Relaxed structures: P63/mmc BaAgSb(0001) on F-43m InP(111)B

6 cells of BaAgSb(0001) on 8 of InP(111)B, with [01-10] along [10-1]; the film is strained by −0.8% and −0.8% in the plane and +0.9% along its normal. The learned potential PET-MAD placed the film on the substrate, for up to three pairs of terminations. DFT then relaxed up to 6 Å on each side of the interface, with the rest of the substrate held and the rest of the film rigid, and the same atoms of each slab alone.

The strained slab of P63/mmc BaAgSb(0001) alone (30 Ag, 30 Ba and 30 Sb atoms), relaxed in r2SCAN+rVV10:
90
Lattice="8.3241 0 0 0 14.4177 0 0 0 35.84" pbc="T T F"
Ba 2.074 1.603 6.73
Ba 2.073 6.408 6.731
Ba 2.074 11.213 6.73
Ag 7.44 1.602 8.52
Sb 0.529 4.005 8.482
Ag 7.441 6.408 8.521
Sb 0.529 8.811 8.482
Ag 7.441 11.214 8.521
Sb 0.529 13.617 8.48
Sb 4.721 1.603 8.745
Sb 4.721 6.409 8.744
Sb 4.721 11.215 8.745
Ag 3.366 4.006 8.766
Ag 3.366 8.812 8.766
Ag 3.366 13.618 8.765
Ba 6.132 4.006 10.927
Ba 6.132 8.812 10.927
Ba 6.133 13.618 10.927
Ba 1.917 1.602 10.991
Ba 1.917 6.408 10.991
Ba 1.917 11.215 10.99
Ag 4.714 1.603 13.275
Sb 7.488 1.603 13.275
Ag 0.552 4.006 13.275
Sb 3.326 4.006 13.275
Ag 4.714 6.409 13.275
Sb 7.488 6.409 13.275
Ag 0.552 8.812 13.275
Sb 3.326 8.812 13.275
Ag 4.714 11.214 13.275
Sb 7.488 11.214 13.275
Ag 0.552 13.617 13.275
Sb 3.326 13.617 13.275
Ba 1.939 1.603 15.597
Ba 6.101 4.006 15.597
Ba 1.939 6.409 15.597
Ba 6.101 8.812 15.597
Ba 1.939 11.214 15.597
Ba 6.101 13.617 15.597
Sb 4.714 1.603 17.919
Ag 7.488 1.603 17.919
Sb 0.552 4.006 17.919
Ag 3.326 4.006 17.919
Sb 4.714 6.409 17.919
Ag 7.488 6.409 17.919
Sb 0.552 8.812 17.919
Ag 3.326 8.812 17.919
Sb 4.714 11.214 17.919
Ag 7.488 11.214 17.919
Sb 0.552 13.617 17.919
Ag 3.326 13.617 17.919
Ba 1.939 1.603 20.241
Ba 6.101 4.006 20.241
Ba 1.939 6.409 20.241
Ba 6.101 8.812 20.241
Ba 1.939 11.214 20.241
Ba 6.101 13.617 20.241
Ag 4.714 1.603 22.563
Sb 7.488 1.603 22.563
Ag 0.552 4.006 22.563
Sb 3.326 4.006 22.563
Ag 4.714 6.409 22.563
Sb 7.488 6.409 22.563
Ag 0.552 8.812 22.563
Sb 3.326 8.812 22.563
Ag 4.714 11.214 22.563
Sb 7.488 11.214 22.563
Ag 0.552 13.617 22.563
Sb 3.326 13.617 22.563
Ba 1.979 1.603 24.919
Ba 6.066 4.006 24.864
Ba 1.979 6.409 24.919
Ba 6.066 8.812 24.864
Ba 1.979 11.215 24.919
Ba 6.066 13.618 24.864
Ag 7.536 1.605 27.049
Ag 7.536 6.411 27.049
Ag 7.536 11.217 27.049
Sb 0.548 4.009 27.075
Sb 0.548 8.815 27.075
Sb 0.548 13.621 27.075
Ag 3.26 4.002 27.334
Ag 3.26 8.808 27.334
Ag 3.26 13.614 27.334
Sb 4.708 1.602 27.369
Sb 4.708 6.408 27.369
Sb 4.708 11.214 27.369
Ba 6.263 4.007 29.151
Ba 6.263 8.813 29.151
Ba 6.263 13.619 29.151

The interface (30 Ag, 30 Ba, 56 In, 56 P and 30 Sb atoms), relaxed in r2SCAN+rVV10:
202
Lattice="8.3241 0 0 0 14.4177 0 0 0 61.44" pbc="T T F"
P 6.245 6.01 6.635
P 2.083 13.219 6.635
In 6.247 3.839 8.203
In 4.372 7.098 8.21
In 8.122 7.091 8.21
In 2.085 11.048 8.203
In 0.21 14.307 8.21
In 3.959 14.3 8.21
P 6.247 1.202 8.793
P 2.085 8.411 8.793
In 2.088 3.614 9.094
In 6.25 10.823 9.094
P 2.087 1.191 9.384
P 4.189 4.822 9.385
P 8.31 4.817 9.383
P 6.249 8.4 9.384
P 0.026 12.03 9.385
P 4.149 12.025 9.383
In 6.242 1.203 11.573
In 2.08 8.412 11.573
In 2.081 1.203 11.909
In 0.002 4.806 11.909
In 4.161 4.806 11.91
In 6.243 8.412 11.909
In 4.164 12.015 11.909
In 8.323 12.015 11.91
P 0 2.403 12.669
P 4.162 2.403 12.669
P 2.081 6.007 12.669
P 6.243 6.007 12.669
P 0 9.612 12.669
P 4.162 9.612 12.669
P 2.081 13.216 12.669
P 6.243 13.216 12.669
In 0 2.403 15.218
In 4.162 2.403 15.218
In 2.081 6.007 15.218
In 6.243 6.007 15.218
In 0 9.612 15.218
In 4.162 9.612 15.218
In 2.081 13.216 15.218
In 6.243 13.216 15.218
P 0 0 16.068
P 4.162 0 16.068
P 2.081 3.604 16.068
P 6.243 3.604 16.068
P 0 7.209 16.068
P 4.162 7.209 16.068
P 2.081 10.813 16.068
P 6.243 10.813 16.068
In 0 0 18.616
In 4.162 0 18.616
In 2.081 3.604 18.616
In 6.243 3.604 18.616
In 0 7.209 18.616
In 4.162 7.209 18.616
In 2.081 10.813 18.616
In 6.243 10.813 18.616
P 2.081 1.202 19.466
P 6.243 1.202 19.466
P 0 4.806 19.466
P 4.162 4.806 19.466
P 2.081 8.41 19.466
P 6.243 8.41 19.466
P 0 12.015 19.466
P 4.162 12.015 19.466
In 2.081 1.202 22.015
In 6.243 1.202 22.015
In 0 4.806 22.015
In 4.162 4.806 22.015
In 2.081 8.41 22.015
In 6.243 8.41 22.015
In 0 12.015 22.015
In 4.162 12.015 22.015
P 0 2.403 22.864
P 4.162 2.403 22.864
P 2.081 6.007 22.864
P 6.243 6.007 22.864
P 0 9.612 22.864
P 4.162 9.612 22.864
P 2.081 13.216 22.864
P 6.243 13.216 22.864
In 4.123 2.404 25.416
In 0.052 2.46 25.415
In 2.117 5.997 25.401
In 6.245 6.061 25.421
In 4.159 9.517 25.414
In 0.011 9.581 25.405
In 2.082 13.234 25.415
In 6.171 13.242 25.431
P 8.293 0.015 26.116
P 6.247 3.627 26.189
P 2.115 10.812 26.233
P 6.212 10.801 26.231
P 0.045 7.184 26.267
P 4.105 0.013 26.403
P 2.097 3.64 26.356
P 4.166 7.177 26.355
In 8.224 0.085 28.602
In 5.8 3.527 28.652
In 6.682 10.362 28.662
In 1.766 10.467 28.704
In 0.267 6.917 28.826
In 3.901 0.685 28.917
In 1.948 3.948 28.963
In 4.229 7.137 28.962
P 0 12.035 29.687
P 6.219 1.273 29.77
P 6.437 8.139 29.792
P 1.706 1.446 29.87
P 2.16 8.336 29.927
P 4.194 4.822 30.038
Ba 7.673 4.686 31.942
Ba 8.186 9.596 32.034
Ba 8.043 14.304 32.124
Ag 4.994 4.723 34.117
Ag 5.076 9.519 34.133
Sb 6.491 7.112 34.246
Ag 5.064 14.315 34.175
Ag 0.914 2.316 34.327
Sb 6.469 2.322 34.291
Sb 2.268 4.715 34.267
Ag 0.927 7.122 34.304
Sb 6.507 11.913 34.284
Ag 0.961 11.921 34.432
Sb 2.365 9.511 34.496
Sb 2.348 14.335 34.464
Ba 3.724 2.342 36.584
Ba 7.856 4.721 36.627
Ba 3.739 7.085 36.578
Ba 7.848 9.502 36.641
Ba 3.765 11.922 36.62
Ba 7.85 14.334 36.654
Sb 0.935 2.31 38.98
Ag 6.485 2.31 38.98
Ag 2.322 4.713 38.98
Sb 5.097 4.713 38.98
Sb 0.935 7.116 38.98
Ag 6.485 7.116 38.98
Ag 2.322 9.519 38.98
Sb 5.097 9.519 38.98
Sb 0.935 11.922 38.98
Ag 6.485 11.922 38.98
Ag 2.322 14.325 38.98
Sb 5.097 14.325 38.98
Ba 3.71 2.31 41.302
Ba 7.872 4.713 41.302
Ba 3.71 7.116 41.302
Ba 7.872 9.519 41.302
Ba 3.71 11.922 41.302
Ba 7.872 14.325 41.302
Ag 0.935 2.31 43.623
Sb 6.485 2.31 43.623
Sb 2.322 4.713 43.623
Ag 5.097 4.713 43.623
Ag 0.935 7.116 43.623
Sb 6.485 7.116 43.623
Sb 2.322 9.519 43.623
Ag 5.097 9.519 43.623
Ag 0.935 11.922 43.623
Sb 6.485 11.922 43.623
Sb 2.322 14.325 43.623
Ag 5.097 14.325 43.623
Ba 3.71 2.31 45.945
Ba 7.872 4.713 45.945
Ba 3.71 7.116 45.945
Ba 7.872 9.519 45.945
Ba 3.71 11.922 45.945
Ba 7.872 14.325 45.945
Sb 0.935 2.31 48.267
Ag 6.485 2.31 48.267
Ag 2.322 4.713 48.267
Sb 5.097 4.713 48.267
Sb 0.935 7.116 48.267
Ag 6.485 7.116 48.267
Ag 2.322 9.519 48.267
Sb 5.097 9.519 48.267
Sb 0.935 11.922 48.267
Ag 6.485 11.922 48.267
Ag 2.322 14.325 48.267
Sb 5.097 14.325 48.267
Ba 3.675 2.311 50.568
Ba 7.912 4.713 50.623
Ba 3.675 7.117 50.568
Ba 7.912 9.519 50.623
Ba 3.675 11.922 50.568
Ba 7.912 14.325 50.623
Sb 6.481 2.314 52.779
Ag 5.145 4.716 52.754
Sb 6.481 7.12 52.779
Ag 5.145 9.522 52.754
Sb 6.481 11.926 52.779
Ag 5.145 14.328 52.754
Ag 0.869 2.307 53.039
Ag 0.869 7.113 53.039
Ag 0.869 11.919 53.039
Sb 2.317 4.713 53.073
Sb 2.317 9.518 53.073
Sb 2.317 14.324 53.073
Ba 3.872 2.312 54.855
Ba 3.872 7.118 54.855
Ba 3.872 11.924 54.855
